Relaxed structures from a DFT study of an adlayer of PF3 on Co/Si-terminated CoSi2(110)

They can include metastable forms and reference structures, such as a clean host or a free molecule. Learned potentials proposed many of the starting structures, and made any amorphous part.

A slab (Co30F15P5Si60), relaxed in rev-vdW-DF2 with the first 54 atoms held:
110
Lattice="11.3475 0 0 -3.7825 10.6985 0 0 0 25" pbc="T T F"
Co 0 0 6
Si 6.935 0.446 6
Si 9.456 1.337 6
Co 5.043 1.783 6
Si 0.63 2.229 6
Si 3.152 3.12 6
Co -1.261 3.566 6
Si 5.674 4.012 6
Si 8.195 4.904 6
Co 3.783 5.349 6
Si -0.63 5.795 6
Si 1.891 6.687 6
Co -2.522 7.132 6
Si 4.413 7.578 6
Si 6.935 8.47 6
Co 2.522 8.915 6
Si -1.891 9.361 6
Si 0.63 10.253 6
Si 1.261 0.446 7.891
Co 8.195 0.892 7.891
Si 3.783 1.337 7.891
Si 6.304 2.229 7.891
Co 1.891 2.675 7.891
Si 8.826 3.12 7.891
Si 0 4.012 7.891
Co 6.935 4.458 7.891
Si 2.522 4.904 7.891
Si 5.043 5.795 7.891
Co 0.63 6.241 7.891
Si 7.565 6.687 7.891
Si -1.261 7.578 7.891
Co 5.674 8.024 7.891
Si 1.261 8.47 7.891
Si 3.782 9.361 7.891
Co -0.63 9.807 7.891
Si 6.304 10.253 7.891
Co 0 0 9.783
Si 6.935 0.446 9.783
Si 9.456 1.337 9.783
Co 5.043 1.783 9.783
Si 0.63 2.229 9.783
Si 3.152 3.12 9.783
Co -1.261 3.566 9.783
Si 5.674 4.012 9.783
Si 8.195 4.904 9.783
Co 3.783 5.349 9.783
Si -0.63 5.795 9.783
Si 1.891 6.687 9.783
Co -2.522 7.132 9.783
Si 4.413 7.578 9.783
Si 6.935 8.47 9.783
Co 2.522 8.915 9.783
Si -1.891 9.361 9.783
Si 0.63 10.253 9.783
Co 8.207 0.894 11.598
Co 1.892 2.655 11.621
Co 6.922 4.446 11.619
Co 5.654 8.02 11.614
Co -0.617 9.824 11.643
Si 1.224 0.423 11.746
Si 3.833 1.338 11.727
Si 6.282 2.221 11.723
Si 8.848 3.126 11.745
Si -0.02 3.982 11.723
Si 2.552 4.878 11.706
Si 5.002 5.782 11.723
Co 0.648 6.24 11.717
Si 7.556 6.686 11.671
Si -1.28 7.602 11.667
Si 1.288 8.512 11.7
Si 3.767 9.36 11.716
Si 6.332 10.25 11.748
Si -0.742 5.785 13.449
Si 1.984 6.77 13.436
Si 7.02 0.493 13.523
Si 3.117 3.038 13.515
Si 5.713 4.069 13.547
Co 8.795 7.142 13.524
Si 9.368 1.294 13.592
Si 0.678 2.24 13.557
Si 8.096 4.916 13.577
Si 4.524 7.54 13.588
Si 6.85 8.427 13.582
Si -1.836 9.339 13.558
Si 0.61 10.242 13.57
Co 0 0.001 13.734
Co 5.077 1.799 13.738
Co 10.079 3.552 13.728
Co 3.721 5.301 13.747
Co 2.575 8.943 13.706
P 3.112 5.024 15.749
P 5.355 1.962 15.808
P 10 3.744 15.815
P 2.926 9.046 15.756
P -3.582 10.608 15.817
F 1.719 5.634 16.215
F 2.794 3.571 16.312
F 4.185 9.82 16.311
F 1.441 0.602 16.505
F 6.656 1.376 16.48
F 5.492 3.385 16.49
F -1.493 5.176 16.471
F 7.888 9.21 16.546
F 8.85 3.042 16.631
F 3.156 7.76 16.632
F 10.426 0.522 16.743
F -0.13 3.249 16.69
F 1.811 9.666 16.688
F 4.299 1.353 16.8
F 4.001 5.474 16.962

A slab (Co30F15P5Si60), relaxed in rev-vdW-DF2 with the first 54 atoms held:
110
Lattice="11.3475 0 0 -3.7825 10.6985 0 0 0 25" pbc="T T F"
Co 0 0 6
Si 6.935 0.446 6
Si 9.456 1.337 6
Co 5.043 1.783 6
Si 0.63 2.229 6
Si 3.152 3.12 6
Co -1.261 3.566 6
Si 5.674 4.012 6
Si 8.195 4.904 6
Co 3.783 5.349 6
Si -0.63 5.795 6
Si 1.891 6.687 6
Co -2.522 7.132 6
Si 4.413 7.578 6
Si 6.935 8.47 6
Co 2.522 8.915 6
Si -1.891 9.361 6
Si 0.63 10.253 6
Si 1.261 0.446 7.891
Co 8.195 0.892 7.891
Si 3.783 1.337 7.891
Si 6.304 2.229 7.891
Co 1.891 2.675 7.891
Si 8.826 3.12 7.891
Si 0 4.012 7.891
Co 6.935 4.458 7.891
Si 2.522 4.904 7.891
Si 5.043 5.795 7.891
Co 0.63 6.241 7.891
Si 7.565 6.687 7.891
Si -1.261 7.578 7.891
Co 5.674 8.024 7.891
Si 1.261 8.47 7.891
Si 3.782 9.361 7.891
Co -0.63 9.807 7.891
Si 6.304 10.253 7.891
Co 0 0 9.783
Si 6.935 0.446 9.783
Si 9.456 1.337 9.783
Co 5.043 1.783 9.783
Si 0.63 2.229 9.783
Si 3.152 3.12 9.783
Co -1.261 3.566 9.783
Si 5.674 4.012 9.783
Si 8.195 4.904 9.783
Co 3.783 5.349 9.783
Si -0.63 5.795 9.783
Si 1.891 6.687 9.783
Co -2.522 7.132 9.783
Si 4.413 7.578 9.783
Si 6.935 8.47 9.783
Co 2.522 8.915 9.783
Si -1.891 9.361 9.783
Si 0.63 10.253 9.783
Co 8.184 0.903 11.587
Co 6.93 4.467 11.598
Co 5.665 7.994 11.602
Si 1.258 0.416 11.673
Si 3.831 1.311 11.699
Si 6.281 2.249 11.708
Co 1.902 2.679 11.73
Si 8.834 3.127 11.726
Si -0.036 4.001 11.721
Si 2.534 4.919 11.691
Si 5.012 5.774 11.727
Si 7.585 6.696 11.729
Si -1.316 7.588 11.731
Si 1.305 8.514 11.709
Si 3.781 9.35 11.694
Co -0.605 9.797 11.659
Si 6.294 10.233 11.663
Co 0.62 6.253 11.753
Si 3.296 3.122 13.412
Si 1.999 6.79 13.437
Si 7.006 0.485 13.486
Si 9.381 1.254 13.546
Si 0.521 2.164 13.473
Si -0.751 5.762 13.491
Co 7.542 10.669 13.52
Si 5.764 4.092 13.587
Si 8.079 4.875 13.57
Si 4.537 7.558 13.571
Si 6.833 8.467 13.561
Si -1.88 9.386 13.555
Si 0.638 10.245 13.562
Co 5.098 1.801 13.716
Co 10.037 3.551 13.731
Co 3.741 5.334 13.744
Co 8.78 7.124 13.733
Co 2.606 8.949 13.719
P 3.068 5.087 15.724
P 3.115 9.073 15.741
P 5.301 1.921 15.789
P 9.983 3.326 15.818
P 8.537 7.221 15.809
F 2.558 3.645 16.183
F 1.759 5.855 16.2
F 4.327 9.962 16.221
F 6.618 1.407 16.491
F 10.195 1.905 16.475
F 5.311 3.324 16.515
F 7.302 6.513 16.492
F -2.952 8.616 16.538
F 8.668 3.72 16.604
F 3.547 7.803 16.572
F 4.247 1.218 16.726
F -0.337 4.105 16.722
F -1.684 6.621 16.742
F 2.018 9.573 16.761
F 3.947 5.382 16.987

A slab (Co30F18P6Si60), relaxed in rev-vdW-DF2 with the first 54 atoms held:
114
Lattice="11.3475 0 0 -3.7825 10.6985 0 0 0 25" pbc="T T F"
Co 0 0 6
Si 6.935 0.446 6
Si 9.456 1.337 6
Co 5.043 1.783 6
Si 0.63 2.229 6
Si 3.152 3.12 6
Co -1.261 3.566 6
Si 5.674 4.012 6
Si 8.195 4.904 6
Co 3.783 5.349 6
Si -0.63 5.795 6
Si 1.891 6.687 6
Co -2.522 7.132 6
Si 4.413 7.578 6
Si 6.935 8.47 6
Co 2.522 8.915 6
Si -1.891 9.361 6
Si 0.63 10.253 6
Si 1.261 0.446 7.891
Co 8.195 0.892 7.891
Si 3.783 1.337 7.891
Si 6.304 2.229 7.891
Co 1.891 2.675 7.891
Si 8.826 3.12 7.891
Si 0 4.012 7.891
Co 6.935 4.458 7.891
Si 2.522 4.904 7.891
Si 5.043 5.795 7.891
Co 0.63 6.241 7.891
Si 7.565 6.687 7.891
Si -1.261 7.578 7.891
Co 5.674 8.024 7.891
Si 1.261 8.47 7.891
Si 3.782 9.361 7.891
Co -0.63 9.807 7.891
Si 6.304 10.253 7.891
Co 0 0 9.783
Si 6.935 0.446 9.783
Si 9.456 1.337 9.783
Co 5.043 1.783 9.783
Si 0.63 2.229 9.783
Si 3.152 3.12 9.783
Co -1.261 3.566 9.783
Si 5.674 4.012 9.783
Si 8.195 4.904 9.783
Co 3.783 5.349 9.783
Si -0.63 5.795 9.783
Si 1.891 6.687 9.783
Co -2.522 7.132 9.783
Si 4.413 7.578 9.783
Si 6.935 8.47 9.783
Co 2.522 8.915 9.783
Si -1.891 9.361 9.783
Si 0.63 10.253 9.783
Co 8.209 0.887 11.581
Co 6.921 4.463 11.581
Co 5.674 8.024 11.604
Si 1.243 0.426 11.692
Si 3.828 1.33 11.695
Si 6.301 2.237 11.698
Co 1.891 2.675 11.747
Si 8.829 3.112 11.698
Si -0.045 4.019 11.695
Si 2.54 4.923 11.692
Si 5.017 5.798 11.715
Si 7.563 6.696 11.699
Si -1.306 7.548 11.695
Si 1.306 8.5 11.695
Si 3.784 9.351 11.699
Si 6.33 10.25 11.715
Co 0.621 6.25 11.759
Co -0.621 9.797 11.758
Si 0.474 2.213 13.414
Si 3.309 3.136 13.413
Si 2.001 6.791 13.44
Si -2.001 9.257 13.441
Si 7.044 0.5 13.506
Si 8.086 4.85 13.506
Si -0.764 5.756 13.502
Si 0.764 10.291 13.502
Si 9.365 1.244 13.564
Si 5.765 4.105 13.564
Si 4.545 7.567 13.587
Si 6.802 8.481 13.587
Co 0.024 0 13.732
Co 5.116 1.816 13.719
Co 10.013 3.533 13.719
Co 3.758 5.349 13.732
Co 8.733 7.095 13.718
Co 2.615 8.953 13.718
P 0.637 0.246 15.729
P 3.143 5.102 15.728
P 8.274 6.953 15.745
P 3.073 9.094 15.745
P 5.376 1.985 15.786
P 9.751 3.364 15.786
F 1.034 1.702 16.231
F 2.745 3.647 16.229
F 1.788 5.779 16.214
F 7.031 6.117 16.244
F 4.315 9.93 16.245
F -1.791 10.269 16.216
F 6.696 1.451 16.47
F 9.684 1.945 16.48
F 5.442 3.403 16.48
F 8.431 3.897 16.469
F 3.402 7.827 16.621
F 7.946 8.22 16.621
F -1.972 6.37 16.716
F 1.97 9.676 16.716
F 4.33 1.332 16.763
F -0.551 4.016 16.765
F 4.035 5.473 16.964
F 7.308 10.572 16.963

A slab (Co30F18P6Si60), relaxed in rev-vdW-DF2 with the first 54 atoms held:
114
Lattice="11.3475 0 0 -3.7825 10.6985 0 0 0 25" pbc="T T F"
Co 0 0 6
Si 6.935 0.446 6
Si 9.456 1.337 6
Co 5.043 1.783 6
Si 0.63 2.229 6
Si 3.152 3.12 6
Co -1.261 3.566 6
Si 5.674 4.012 6
Si 8.195 4.904 6
Co 3.783 5.349 6
Si -0.63 5.795 6
Si 1.891 6.687 6
Co -2.522 7.132 6
Si 4.413 7.578 6
Si 6.935 8.47 6
Co 2.522 8.915 6
Si -1.891 9.361 6
Si 0.63 10.253 6
Si 1.261 0.446 7.891
Co 8.195 0.892 7.891
Si 3.783 1.337 7.891
Si 6.304 2.229 7.891
Co 1.891 2.675 7.891
Si 8.826 3.12 7.891
Si 0 4.012 7.891
Co 6.935 4.458 7.891
Si 2.522 4.904 7.891
Si 5.043 5.795 7.891
Co 0.63 6.241 7.891
Si 7.565 6.687 7.891
Si -1.261 7.578 7.891
Co 5.674 8.024 7.891
Si 1.261 8.47 7.891
Si 3.782 9.361 7.891
Co -0.63 9.807 7.891
Si 6.304 10.253 7.891
Co 0 0 9.783
Si 6.935 0.446 9.783
Si 9.456 1.337 9.783
Co 5.043 1.783 9.783
Si 0.63 2.229 9.783
Si 3.152 3.12 9.783
Co -1.261 3.566 9.783
Si 5.674 4.012 9.783
Si 8.195 4.904 9.783
Co 3.783 5.349 9.783
Si -0.63 5.795 9.783
Si 1.891 6.687 9.783
Co -2.522 7.132 9.783
Si 4.413 7.578 9.783
Si 6.935 8.47 9.783
Co 2.522 8.915 9.783
Si -1.891 9.361 9.783
Si 0.63 10.253 9.783
Co 8.21 0.882 11.584
Co 6.922 4.478 11.601
Co 5.678 8.012 11.618
Co -0.622 9.808 11.618
Si 1.238 0.416 11.705
Si 3.834 1.31 11.703
Si 6.298 2.239 11.707
Si 8.816 3.122 11.709
Si -0.054 4 11.696
Si 2.535 4.915 11.681
Si 5.003 5.793 11.73
Si 7.594 6.715 11.724
Si -1.294 7.584 11.704
Si 1.289 8.517 11.704
Si 3.778 9.345 11.711
Si 6.342 10.228 11.726
Co 1.88 2.672 11.752
Co 0.62 6.237 11.75
Si 0.466 2.215 13.442
Si 3.305 3.13 13.397
Si 1.997 6.788 13.422
Si 7.013 0.482 13.508
Si 9.363 1.222 13.541
Si -0.741 5.7 13.477
Si -1.835 9.382 13.499
Si 5.755 4.101 13.583
Si 8.066 4.936 13.554
Si 4.547 7.57 13.6
Si 6.858 8.438 13.61
Si 0.597 10.236 13.576
Co 5.093 1.801 13.708
Co 9.972 3.519 13.747
Co 3.725 5.337 13.744
Co -2.502 7.149 13.72
Co 2.577 8.945 13.709
Co -3.761 10.692 13.732
P 2.982 5.045 15.695
P 0.417 0.191 15.782
P 5.219 1.914 15.788
P 9.505 3.245 15.786
P -2.1 7.266 15.755
P 2.962 9.037 15.754
F 2.514 3.578 16.116
F 1.611 5.734 16.128
F -0.78 7.985 16.249
F 4.166 9.894 16.303
F 0.611 1.635 16.407
F 9.305 1.788 16.38
F 8.151 3.801 16.386
F -2.017 10.325 16.385
F 6.483 1.356 16.547
F 5.239 3.32 16.509
F 3.317 7.748 16.59
F 4.108 1.246 16.682
F -1.909 5.989 16.653
F 8.202 7.961 16.712
F 1.825 9.552 16.721
F -0.851 3.751 16.895
F 7 10.319 16.867
F 3.794 5.352 17.001

A slab (Co30F18P6Si60), relaxed in rev-vdW-DF2 with the first 54 atoms held:
114
Lattice="11.3475 0 0 -3.7825 10.6985 0 0 0 25" pbc="T T F"
Co 0 0 6
Si 6.935 0.446 6
Si 9.456 1.337 6
Co 5.043 1.783 6
Si 0.63 2.229 6
Si 3.152 3.12 6
Co -1.261 3.566 6
Si 5.674 4.012 6
Si 8.195 4.904 6
Co 3.783 5.349 6
Si -0.63 5.795 6
Si 1.891 6.687 6
Co -2.522 7.132 6
Si 4.413 7.578 6
Si 6.935 8.47 6
Co 2.522 8.915 6
Si -1.891 9.361 6
Si 0.63 10.253 6
Si 1.261 0.446 7.891
Co 8.195 0.892 7.891
Si 3.783 1.337 7.891
Si 6.304 2.229 7.891
Co 1.891 2.675 7.891
Si 8.826 3.12 7.891
Si 0 4.012 7.891
Co 6.935 4.458 7.891
Si 2.522 4.904 7.891
Si 5.043 5.795 7.891
Co 0.63 6.241 7.891
Si 7.565 6.687 7.891
Si -1.261 7.578 7.891
Co 5.674 8.024 7.891
Si 1.261 8.47 7.891
Si 3.782 9.361 7.891
Co -0.63 9.807 7.891
Si 6.304 10.253 7.891
Co 0 0 9.783
Si 6.935 0.446 9.783
Si 9.456 1.337 9.783
Co 5.043 1.783 9.783
Si 0.63 2.229 9.783
Si 3.152 3.12 9.783
Co -1.261 3.566 9.783
Si 5.674 4.012 9.783
Si 8.195 4.904 9.783
Co 3.783 5.349 9.783
Si -0.63 5.795 9.783
Si 1.891 6.687 9.783
Co -2.522 7.132 9.783
Si 4.413 7.578 9.783
Si 6.935 8.47 9.783
Co 2.522 8.915 9.783
Si -1.891 9.361 9.783
Si 0.63 10.253 9.783
Co 8.203 0.888 11.574
Co 6.922 4.476 11.599
Co 5.68 8.009 11.612
Si 1.231 0.444 11.681
Si 3.826 1.338 11.688
Si 6.301 2.246 11.7
Si 8.817 3.126 11.708
Si -0.052 4 11.691
Si 2.542 4.918 11.686
Si 5.008 5.791 11.723
Si 7.586 6.704 11.714
Si -1.281 7.555 11.683
Si 1.301 8.495 11.689
Si 3.792 9.348 11.7
Co -0.618 9.809 11.749
Si 6.323 10.231 11.711
Co 1.883 2.677 11.753
Co 0.626 6.237 11.75
Si 0.465 2.218 13.436
Si 3.308 3.132 13.405
Si 2.001 6.79 13.429
Si -2.03 9.314 13.387
Si 7.039 0.499 13.511
Si 9.354 1.241 13.536
Si -0.739 5.696 13.471
Si 0.769 10.296 13.485
Si 5.758 4.115 13.583
Si 8.065 4.918 13.556
Si 4.549 7.555 13.592
Si 6.829 8.422 13.619
Co 5.108 1.816 13.711
Co 9.979 3.522 13.749
Co 3.732 5.338 13.747
Co -2.514 7.131 13.709
Co 2.607 8.947 13.706
Co 7.556 10.697 13.712
P 0.45 0.202 15.741
P 3.01 5.053 15.703
P -2.029 7.278 15.722
P 3.016 9.047 15.747
P 5.264 1.937 15.789
P 9.55 3.262 15.795
F 2.55 3.587 16.136
F 1.643 5.743 16.146
F -0.699 8.038 16.126
F 4.227 9.899 16.287
F -1.941 10.346 16.259
F 0.658 1.636 16.379
F 9.345 1.806 16.393
F 8.22 3.844 16.423
F 6.541 1.38 16.529
F 5.288 3.34 16.514
F -1.759 6.023 16.632
F 3.36 7.762 16.592
F 4.168 1.26 16.695
F 8.313 7.971 16.72
F 1.885 9.579 16.711
F -0.779 3.754 16.886
F 7.096 10.308 16.868
F 3.834 5.367 17

A slab (Co30F21P7Si60), relaxed in rev-vdW-DF2 with the first 54 atoms held:
118
Lattice="11.3475 0 0 -3.7825 10.6985 0 0 0 25" pbc="T T F"
Co 0 0 6
Si 6.935 0.446 6
Si 9.456 1.337 6
Co 5.043 1.783 6
Si 0.63 2.229 6
Si 3.152 3.12 6
Co -1.261 3.566 6
Si 5.674 4.012 6
Si 8.195 4.904 6
Co 3.783 5.349 6
Si -0.63 5.795 6
Si 1.891 6.687 6
Co -2.522 7.132 6
Si 4.413 7.578 6
Si 6.935 8.47 6
Co 2.522 8.915 6
Si -1.891 9.361 6
Si 0.63 10.253 6
Si 1.261 0.446 7.891
Co 8.195 0.892 7.891
Si 3.783 1.337 7.891
Si 6.304 2.229 7.891
Co 1.891 2.675 7.891
Si 8.826 3.12 7.891
Si 0 4.012 7.891
Co 6.935 4.458 7.891
Si 2.522 4.904 7.891
Si 5.043 5.795 7.891
Co 0.63 6.241 7.891
Si 7.565 6.687 7.891
Si -1.261 7.578 7.891
Co 5.674 8.024 7.891
Si 1.261 8.47 7.891
Si 3.782 9.361 7.891
Co -0.63 9.807 7.891
Si 6.304 10.253 7.891
Co 0 0 9.783
Si 6.935 0.446 9.783
Si 9.456 1.337 9.783
Co 5.043 1.783 9.783
Si 0.63 2.229 9.783
Si 3.152 3.12 9.783
Co -1.261 3.566 9.783
Si 5.674 4.012 9.783
Si 8.195 4.904 9.783
Co 3.783 5.349 9.783
Si -0.63 5.795 9.783
Si 1.891 6.687 9.783
Co -2.522 7.132 9.783
Si 4.413 7.578 9.783
Si 6.935 8.47 9.783
Co 2.522 8.915 9.783
Si -1.891 9.361 9.783
Si 0.63 10.253 9.783
Co 8.201 0.887 11.577
Co 6.933 4.461 11.579
Co 5.673 8.033 11.57
Si 1.197 0.46 11.723
Si 3.813 1.393 11.715
Si 6.303 2.221 11.698
Si 8.828 3.122 11.7
Si -0.042 3.953 11.723
Si 2.593 4.881 11.727
Si 5.038 5.803 11.693
Si 7.579 6.689 11.673
Si -1.275 7.577 11.686
Si 1.273 8.471 11.682
Si 3.764 9.367 11.678
Co -0.643 9.828 11.744
Si 6.318 10.256 11.705
Co 1.881 2.672 11.811
Co 0.641 6.212 11.754
Si -0.768 5.697 13.414
Si 2.062 6.691 13.425
Si 0.755 10.346 13.412
Si 7.057 0.434 13.532
Si 9.339 1.303 13.527
Si 5.779 4.041 13.517
Si 8.066 4.93 13.52
Si 4.507 7.699 13.5
Si 6.855 8.366 13.494
Si -2.039 9.375 13.456
Si 0.496 2.159 13.604
Si 3.278 3.191 13.588
Co 5.151 1.798 13.729
Co -2.522 7.138 13.685
Co 2.521 8.914 13.687
Co 9.942 3.553 13.753
Co 3.937 5.457 13.76
Co 7.432 10.612 13.777
P 1.717 3.022 15.58
P 4.533 5.884 15.748
P -2.043 7.293 15.721
P 2.034 8.7 15.714
P 6.817 10.14 15.75
P 5.495 1.82 15.797
P 9.454 3.454 15.8
F 1.377 4.546 15.824
F 0.585 9.17 16.142
F 5.305 10.325 16.148
F 6.033 5.653 16.163
F -0.613 6.768 16.154
F 6.899 1.337 16.337
F 7.995 3.862 16.251
F 4.486 7.367 16.326
F 6.884 8.643 16.297
F 1.938 7.277 16.402
F -1.925 8.691 16.454
F 9.494 2.106 16.607
F 0.686 2.433 16.642
F 2.904 2.816 16.613
F 5.446 3.144 16.643
F 4.628 0.929 16.761
F 8.482 6.552 16.833
F -1.142 4.337 16.864
F 2.821 9.421 16.863
F 11.269 0.07 17.023
F 3.84 5.227 16.996

A slab (Co30F21P7Si60), relaxed in rev-vdW-DF2 with the first 54 atoms held:
118
Lattice="11.3475 0 0 -3.7825 10.6985 0 0 0 25" pbc="T T F"
Co 0 0 6
Si 6.935 0.446 6
Si 9.456 1.337 6
Co 5.043 1.783 6
Si 0.63 2.229 6
Si 3.152 3.12 6
Co -1.261 3.566 6
Si 5.674 4.012 6
Si 8.195 4.904 6
Co 3.783 5.349 6
Si -0.63 5.795 6
Si 1.891 6.687 6
Co -2.522 7.132 6
Si 4.413 7.578 6
Si 6.935 8.47 6
Co 2.522 8.915 6
Si -1.891 9.361 6
Si 0.63 10.253 6
Si 1.261 0.446 7.891
Co 8.195 0.892 7.891
Si 3.783 1.337 7.891
Si 6.304 2.229 7.891
Co 1.891 2.675 7.891
Si 8.826 3.12 7.891
Si 0 4.012 7.891
Co 6.935 4.458 7.891
Si 2.522 4.904 7.891
Si 5.043 5.795 7.891
Co 0.63 6.241 7.891
Si 7.565 6.687 7.891
Si -1.261 7.578 7.891
Co 5.674 8.024 7.891
Si 1.261 8.47 7.891
Si 3.782 9.361 7.891
Co -0.63 9.807 7.891
Si 6.304 10.253 7.891
Co 0 0 9.783
Si 6.935 0.446 9.783
Si 9.456 1.337 9.783
Co 5.043 1.783 9.783
Si 0.63 2.229 9.783
Si 3.152 3.12 9.783
Co -1.261 3.566 9.783
Si 5.674 4.012 9.783
Si 8.195 4.904 9.783
Co 3.783 5.349 9.783
Si -0.63 5.795 9.783
Si 1.891 6.687 9.783
Co -2.522 7.132 9.783
Si 4.413 7.578 9.783
Si 6.935 8.47 9.783
Co 2.522 8.915 9.783
Si -1.891 9.361 9.783
Si 0.63 10.253 9.783
Co 8.196 0.889 11.579
Co 6.929 4.462 11.577
Co 5.673 8.016 11.571
Si 1.19 0.468 11.727
Si 3.824 1.397 11.723
Si 6.301 2.227 11.701
Si 8.828 3.129 11.699
Si -0.031 3.957 11.714
Si 2.585 4.89 11.723
Si 5.029 5.793 11.705
Co 0.642 6.22 11.743
Si 7.583 6.68 11.678
Si -1.274 7.577 11.683
Si 1.275 8.471 11.686
Si 3.768 9.359 11.674
Si 6.31 10.246 11.694
Co 1.901 2.678 11.81
Co -0.642 9.836 11.754
Si -0.754 5.703 13.413
Si -2.061 9.357 13.425
Si 0.767 10.351 13.415
Si 7.063 0.42 13.52
Si 9.351 1.309 13.518
Si 5.791 4.047 13.528
Si 8.073 4.915 13.533
Si 2.037 6.673 13.456
Si 4.492 7.682 13.494
Si 6.84 8.35 13.5
Si 0.506 2.159 13.587
Si 3.286 3.191 13.602
Co 9.98 3.552 13.73
Co -2.521 7.134 13.687
Co 2.521 8.91 13.685
Co 5.186 1.796 13.755
Co 3.915 5.436 13.778
Co 7.411 10.591 13.762
P 2.068 2.324 15.582
P -2.035 7.347 15.714
P 2.042 8.755 15.721
P 6.815 10.163 15.749
F 2.408 0.801 15.829
P 5.678 1.895 15.802
P 9.638 3.529 15.798
P 4.529 5.908 15.751
F 6.041 5.722 16.149
F -0.586 6.877 16.141
F 0.613 9.28 16.155
F 5.315 10.395 16.165
F 7.137 1.488 16.251
F 8.234 4.011 16.34
F 4.463 7.405 16.297
F 6.861 8.679 16.326
F -1.939 8.769 16.403
F 1.925 7.357 16.454
F 9.688 2.205 16.644
F 0.881 2.531 16.614
F 3.098 2.915 16.643
F 5.638 3.244 16.609
F -0.841 4.42 16.762
F 2.866 9.496 16.833
F 4.928 1.013 16.868
F 8.526 6.625 16.865
F 11.291 0.12 16.998
F 3.859 5.279 17.024

A slab (Co30F21P7Si60), relaxed in rev-vdW-DF2 with the first 54 atoms held:
118
Lattice="11.3475 0 0 -3.7825 10.6985 0 0 0 25" pbc="T T F"
Co 0 0 6
Si 6.935 0.446 6
Si 9.456 1.337 6
Co 5.043 1.783 6
Si 0.63 2.229 6
Si 3.152 3.12 6
Co -1.261 3.566 6
Si 5.674 4.012 6
Si 8.195 4.904 6
Co 3.783 5.349 6
Si -0.63 5.795 6
Si 1.891 6.687 6
Co -2.522 7.132 6
Si 4.413 7.578 6
Si 6.935 8.47 6
Co 2.522 8.915 6
Si -1.891 9.361 6
Si 0.63 10.253 6
Si 1.261 0.446 7.891
Co 8.195 0.892 7.891
Si 3.783 1.337 7.891
Si 6.304 2.229 7.891
Co 1.891 2.675 7.891
Si 8.826 3.12 7.891
Si 0 4.012 7.891
Co 6.935 4.458 7.891
Si 2.522 4.904 7.891
Si 5.043 5.795 7.891
Co 0.63 6.241 7.891
Si 7.565 6.687 7.891
Si -1.261 7.578 7.891
Co 5.674 8.024 7.891
Si 1.261 8.47 7.891
Si 3.782 9.361 7.891
Co -0.63 9.807 7.891
Si 6.304 10.253 7.891
Co 0 0 9.783
Si 6.935 0.446 9.783
Si 9.456 1.337 9.783
Co 5.043 1.783 9.783
Si 0.63 2.229 9.783
Si 3.152 3.12 9.783
Co -1.261 3.566 9.783
Si 5.674 4.012 9.783
Si 8.195 4.904 9.783
Co 3.783 5.349 9.783
Si -0.63 5.795 9.783
Si 1.891 6.687 9.783
Co -2.522 7.132 9.783
Si 4.413 7.578 9.783
Si 6.935 8.47 9.783
Co 2.522 8.915 9.783
Si -1.891 9.361 9.783
Si 0.63 10.253 9.783
Co 8.18 0.91 11.599
Co 0.623 6.249 11.59
Co 5.679 7.992 11.612
Si 1.21 0.441 11.653
Si 3.803 1.336 11.66
Si 6.274 2.239 11.721
Co 1.872 2.663 11.726
Si 8.863 3.126 11.712
Si -0.037 4.024 11.708
Si 2.514 4.946 11.678
Si 5.005 5.761 11.726
Si 7.621 6.691 11.708
Si -1.266 7.553 11.691
Si 1.309 8.457 11.686
Si 3.774 9.363 11.713
Co -0.629 9.81 11.748
Si 6.282 10.246 11.685
Co 6.966 4.474 11.786
Si 0.521 2.115 13.437
Si 3.247 3.168 13.371
Si -2.072 9.405 13.375
Si 0.789 10.247 13.417
Si 9.335 1.345 13.539
Si -0.513 5.802 13.548
Si 1.794 6.725 13.522
Si 4.463 7.542 13.506
Si 6.887 8.351 13.505
Si 7.007 0.527 13.569
Si 5.647 4.036 13.596
Si 8.321 4.961 13.569
Co 4.99 1.763 13.711
Co 3.678 5.357 13.731
Co -2.417 7.212 13.748
Co 2.587 8.925 13.731
Co 7.439 10.641 13.704
Co -1.214 3.547 13.761
P 7.148 4.948 15.632
P 4.292 1.49 15.655
P 3.059 5.174 15.725
P -1.675 7.705 15.663
P 7.028 10.346 15.746
F 2.742 1.192 15.808
P -0.938 3.379 15.835
P 2.906 8.954 15.81
F -0.955 9.135 15.804
F 6.238 6.166 16.024
F 2.229 3.869 16.087
F 6.496 8.936 16.241
F 0.127 2.334 16.374
F 2.015 6.162 16.38
F -0.523 6.934 16.392
F 9.69 0.462 16.49
F 3.973 7.971 16.452
F 3.465 10.258 16.498
F 4.78 0.319 16.584
F 6.627 3.793 16.569
F 8.328 5.342 16.639
F 9.21 2.917 16.747
F -0.431 4.548 16.748
F 4.394 2.598 16.765
F 1.749 8.653 16.827
F -3.186 10.506 16.823
F -2.605 7.871 16.921
F 4.041 5.15 16.952
